Relaxed structures: Fm-3m Al(111) on Pm-3m Ti3AlN(111)

13 cells of Al(111) on 3 of Ti3AlN(111), with [3-41] along [1-21]; the film is strained by −0.7% and −0.7% in the plane and +0.7% along its normal. The learned potential PET-MAD placed the film on the substrate, for up to three pairs of terminations. DFT then relaxed up to 6 Å on each side of the interface, with the rest of the substrate held and the rest of the film rigid, and the same atoms of each slab alone.

The strained slab of Fm-3m Al(111) alone (Al78), relaxed in r2SCAN+rVV10:
78
Lattice="0 10.0665 0 -8.7179 -5.0332 0 0 0 25.6" pbc="T T F"
Al -8.266 -3.229 7.028
Al -5.583 -2.455 7.028
Al -7.595 -0.519 7.028
Al -4.913 0.256 7.028
Al -2.23 1.03 7.028
Al -6.925 2.191 7.028
Al -4.242 2.966 7.028
Al -1.56 3.74 7.028
Al -6.254 4.902 7.028
Al -3.572 5.676 7.028
Al -0.889 6.45 7.028
Al -2.901 8.386 7.028
Al -0.219 9.161 7.028
Al -7.162 -2.058 9.363
Al -4.48 -1.283 9.363
Al -1.797 -0.509 9.363
Al -6.492 0.653 9.363
Al -3.809 1.427 9.363
Al -1.127 2.201 9.363
Al -8.504 2.588 9.363
Al -5.821 3.363 9.363
Al -3.139 4.137 9.363
Al -0.456 4.912 9.363
Al -7.833 5.299 9.363
Al -5.15 6.073 9.363
Al -2.468 6.847 9.363
Al -6.715 -3.598 11.644
Al -6.044 -0.888 11.644
Al -3.361 -0.113 11.644
Al -0.679 0.661 11.644
Al -8.056 1.048 11.644
Al -5.373 1.823 11.644
Al -2.691 2.597 11.644
Al -0.008 3.371 11.644
Al -7.385 3.759 11.644
Al -4.703 4.533 11.644
Al -2.02 5.307 11.644
Al -4.032 7.243 11.644
Al -1.35 8.017 11.644
Al -8.279 -3.211 13.958
Al -5.597 -2.436 13.958
Al -2.914 -1.662 13.958
Al -7.609 -0.5 13.958
Al -4.926 0.274 13.958
Al -2.244 1.048 13.958
Al -6.938 2.21 13.958
Al -4.256 2.984 13.958
Al -1.573 3.758 13.958
Al -6.267 4.92 13.958
Al -3.585 5.694 13.958
Al -0.903 6.469 13.958
Al -0.232 9.179 13.958
Al -7.16 -2.052 16.265
Al -4.477 -1.277 16.265
Al -1.795 -0.503 16.265
Al -6.489 0.658 16.265
Al -3.807 1.433 16.265
Al -1.124 2.207 16.265
Al -8.501 2.594 16.265
Al -5.819 3.369 16.265
Al -3.136 4.143 16.265
Al -0.454 4.917 16.265
Al -7.83 5.305 16.265
Al -5.148 6.079 16.265
Al -2.466 6.853 16.265
Al -6.709 -3.596 18.593
Al -6.038 -0.886 18.593
Al -3.356 -0.112 18.593
Al -0.674 0.662 18.593
Al -8.05 1.05 18.593
Al -5.368 1.824 18.593
Al -2.685 2.598 18.593
Al -0.003 3.373 18.593
Al -7.38 3.76 18.593
Al -4.697 4.534 18.593
Al -2.015 5.309 18.593
Al -4.027 7.244 18.593
Al -1.344 8.019 18.593

The interface (Al93N15Ti45), relaxed in r2SCAN+rVV10:
153
Lattice="0 10.0665 0 -8.7179 -5.0332 0 0 0 38.4" pbc="T T F"
Al -5.804 -3.35 7.396
Al -8.71 1.683 7.396
Al -2.898 1.683 7.396
Ti -8.711 -3.345 7.573
Ti -7.264 -0.835 7.569
Ti -4.344 -0.836 7.578
Ti -1.452 -0.835 7.569
Ti -5.805 1.688 7.573
Ti -7.25 4.198 7.578
Ti -4.358 4.198 7.569
Ti -1.438 4.198 7.578
Ti -2.899 6.722 7.573
N -5.811 0.005 8.71
N 0.001 0.005 8.71
N -2.905 5.038 8.71
Ti -7.265 -4.191 9.883
Al -8.713 -1.673 9.873
Ti -5.808 -1.674 9.883
Al -2.901 -1.673 9.873
Ti -7.262 0.842 9.886
Ti -4.359 0.842 9.883
Ti -1.45 0.842 9.886
Ti -8.714 3.359 9.883
Al -5.807 3.36 9.873
Ti -2.902 3.359 9.883
Ti -4.356 5.875 9.886
Ti -1.453 5.876 9.883
N -5.811 -3.355 11.053
N -8.717 1.678 11.053
N -2.905 1.678 11.053
Ti -7.265 -2.517 12.234
Ti -4.359 -2.517 12.234
Al -5.812 0 12.234
Ti -2.906 0 12.234
Al 0 0 12.234
Ti -7.265 2.517 12.234
Ti -4.359 2.517 12.234
Ti -1.453 2.517 12.234
Ti -5.812 5.033 12.234
Al -2.906 5.033 12.234
Ti 0 5.033 12.234
Ti -1.453 7.55 12.234
N -5.833 3.355 13.421
N -0.011 3.355 13.421
N -2.88 8.401 13.413
Ti -4.406 -0.9 14.544
Al -5.842 -3.351 14.558
Ti -7.305 -0.759 14.579
Ti -5.779 1.652 14.595
Al -2.889 1.655 14.633
Ti -4.294 4.081 14.556
Ti -1.418 4.231 14.644
Ti -2.959 6.694 14.552
Al -0.004 6.747 14.592
Ti -8.657 -3.29 14.691
Ti -1.45 -0.797 14.655
Ti -7.22 4.224 14.685
N -5.802 -0.058 15.791
N -2.934 5.024 15.774
N -8.693 -4.961 15.87
Ti -4.577 5.764 16.735
Ti -5.977 -1.813 16.877
Al -2.931 -1.642 16.917
Al -5.768 3.298 16.854
Ti -4.306 0.705 16.983
Al -0.025 3.408 16.98
Ti -1.619 6.006 17.014
Ti -0.012 8.476 17.041
Ti -7.112 0.779 17.091
Ti -1.407 0.922 17.105
Ti -2.849 3.524 17.174
Ti -7.351 5.806 17.286
N -8.68 1.65 17.721
N -3.096 1.773 18.177
N -5.428 6.74 18.306
Al -4.699 -1.58 19.257
Al -4.036 5.63 19.34
Al -7.412 -0.898 19.416
Al -0.575 2.197 19.435
Al -6.252 3.819 19.45
Al -2.11 7.635 19.432
Al -2.78 0.324 19.453
Al -5.611 1.108 19.47
Al -8.214 1.848 19.545
Al -1.459 4.737 19.46
Al -0.153 9.694 19.456
Al -6.69 -3.534 19.743
Al -3.531 2.931 19.677
Al -4.324 -0.106 21.734
Al -3.667 7.227 21.701
Al -6.292 -2.002 21.816
Al -1.653 -0.917 21.779
Al -7.02 0.634 21.824
Al -2.292 1.802 21.799
Al -5.031 2.566 21.84
Al -7.685 3.374 21.814
Al -0.278 3.745 21.799
Al -2.961 4.525 21.827
Al -5.62 5.26 21.799
Al -0.984 6.445 21.783
Al -8.352 -3.998 21.853
Al -7.884 -2.459 24.121
Al -3.19 -1.298 24.121
Al -5.872 -0.523 24.121
Al -8.555 0.251 24.121
Al -1.178 0.638 24.121
Al -3.861 1.412 24.121
Al -6.543 2.187 24.121
Al -1.849 3.348 24.121
Al -4.531 4.123 24.121
Al -7.214 4.897 24.121
Al -2.519 6.059 24.121
Al -5.202 6.833 24.121
Al -0.508 7.994 24.121
Al -6.766 -3.621 26.434
Al -4.755 -1.685 26.434
Al -7.437 -0.911 26.434
Al -2.743 0.251 26.434
Al -5.425 1.025 26.434
Al -8.108 1.8 26.434
Al -0.731 2.187 26.434
Al -3.413 2.961 26.434
Al -6.096 3.735 26.434
Al -1.402 4.897 26.434
Al -4.084 5.671 26.434
Al -2.072 7.607 26.434
Al -0.06 9.543 26.434
Al -8.33 -4.011 28.742
Al -6.318 -2.075 28.742
Al -1.624 -0.913 28.742
Al -4.306 -0.139 28.742
Al -6.989 0.635 28.742
Al -2.294 1.797 28.742
Al -4.977 2.571 28.742
Al -7.659 3.345 28.742
Al -0.283 3.732 28.742
Al -2.965 4.507 28.742
Al -5.647 5.281 28.742
Al -0.953 6.443 28.742
Al -3.636 7.217 28.742
Al -7.888 -2.463 31.07
Al -3.194 -1.302 31.07
Al -5.876 -0.528 31.07
Al -8.559 0.247 31.07
Al -1.182 0.634 31.07
Al -3.864 1.408 31.07
Al -6.547 2.183 31.07
Al -1.853 3.344 31.07
Al -4.535 4.119 31.07
Al -7.218 4.893 31.07
Al -2.523 6.054 31.07
Al -5.206 6.829 31.07
Al -0.511 7.99 31.07
